Relaxed crystal structures

Cs2Ba(CO3)2 (R-3m), relaxed in r2SCAN+rVV10:
{"group": "R-3m", "cell": {"a": 5.91, "c": 19.602}, "sites": [["Cs", "6c", 0, 0, 0.211], ["Ba", "3a", 0, 0, 0], ["C", "6c", 0, 0, 0.4132], ["O", "18h", 0.1261, 0.8739, 0.587]]}

Na2Be(CO3)2 (P-1), relaxed in r2SCAN+rVV10:
{"group": "P-1", "cell": {"a": 4.539, "b": 4.647, "c": 13.101, "alpha": 98.74, "beta": 74.38, "gamma": 117.11}, "sites": [["Na", "2i", 1.0203, 0.534, 0.2722], ["Na", "2i", 0.4998, 0.2836, 0.0827], ["Be", "2i", 0.594, 0.8281, 0.3577], ["C", "2i", 0.6893, 0.8959, 0.1527], ["C", "2i", 0.2459, 0.1904, 0.3892], ["O", "2i", 0.6419, 0.7113, 0.2289], ["O", "2i", 0.4704, 0.7814, 0.0956], ["O", "2i", -0.0636, 0.1718, 0.1393], ["O", "2i", 0.9573, 0.9463, 0.3876], ["O", "2i", 0.2781, 0.4806, 0.4032], ["O", "2i", 0.5102, 0.1374, 0.3736]]}

K2Ca(CO3)2 (R-3m), relaxed in r2SCAN+rVV10:
{"group": "R-3m", "cell": {"a": 5.367, "c": 17.706}, "sites": [["K", "6c", 0, 0, 0.2091], ["Ca", "3a", 0, 0, 0], ["C", "6c", 0, 0, 0.4131], ["O", "18h", 0.1385, 0.8615, 0.5864]]}

K2Ni(CO3)2 (R-3m), relaxed in r2SCAN+rVV10:
{"group": "R-3m", "cell": {"a": 5.114, "c": 16.834}, "sites": [["K", "6c", 0, 0, 0.2098], ["Ni", "3a", 0, 0, 0], ["C", "6c", 0, 0, 0.4039], ["O", "18h", 0.1455, 0.8545, 0.5936]]}

K2Zn(CO3)2 (R-3m), relaxed in r2SCAN+rVV10:
{"group": "R-3m", "cell": {"a": 5.142, "c": 16.938}, "sites": [["K", "6c", 0, 0, 0.2101], ["Zn", "3a", 0, 0, 0], ["C", "6c", 0, 0, 0.4052], ["O", "18h", 0.1447, 0.8553, 0.5928]]}

K2Be(CO3)2 (C2/c), relaxed in r2SCAN+rVV10:
{"group": "C2/c", "cell": {"a": 6.8, "b": 5.845, "c": 15.111, "beta": 91.72}, "sites": [["K", "8f", 0.281, 0.0076, 0.4096], ["Be", "4e", 0, 0.7619, 0.25], ["C", "8f", 0.7649, 0.0053, 0.3424], ["O", "8f", 0.9341, 0.9026, 0.3365], ["O", "8f", 0.6943, 0.1068, 0.2726], ["O", "8f", 1.1794, 0.5052, 0.4154]]}

Na2Be(CO3)2 (C2/c), relaxed in r2SCAN+rVV10:
{"group": "C2/c", "cell": {"a": 5.549, "b": 7.402, "c": 11.605, "beta": 94.24}, "sites": [["Na", "8f", 0.3818, 0.1416, 0.3993], ["Be", "4e", 0, 0.9991, 0.25], ["C", "8f", 0.823, 0.2768, 0.3531], ["O", "8f", 1.1357, 0.885, 0.3553], ["O", "8f", 0.7883, 0.1273, 0.2965], ["O", "8f", 1.0194, 0.318, 0.4069]]}
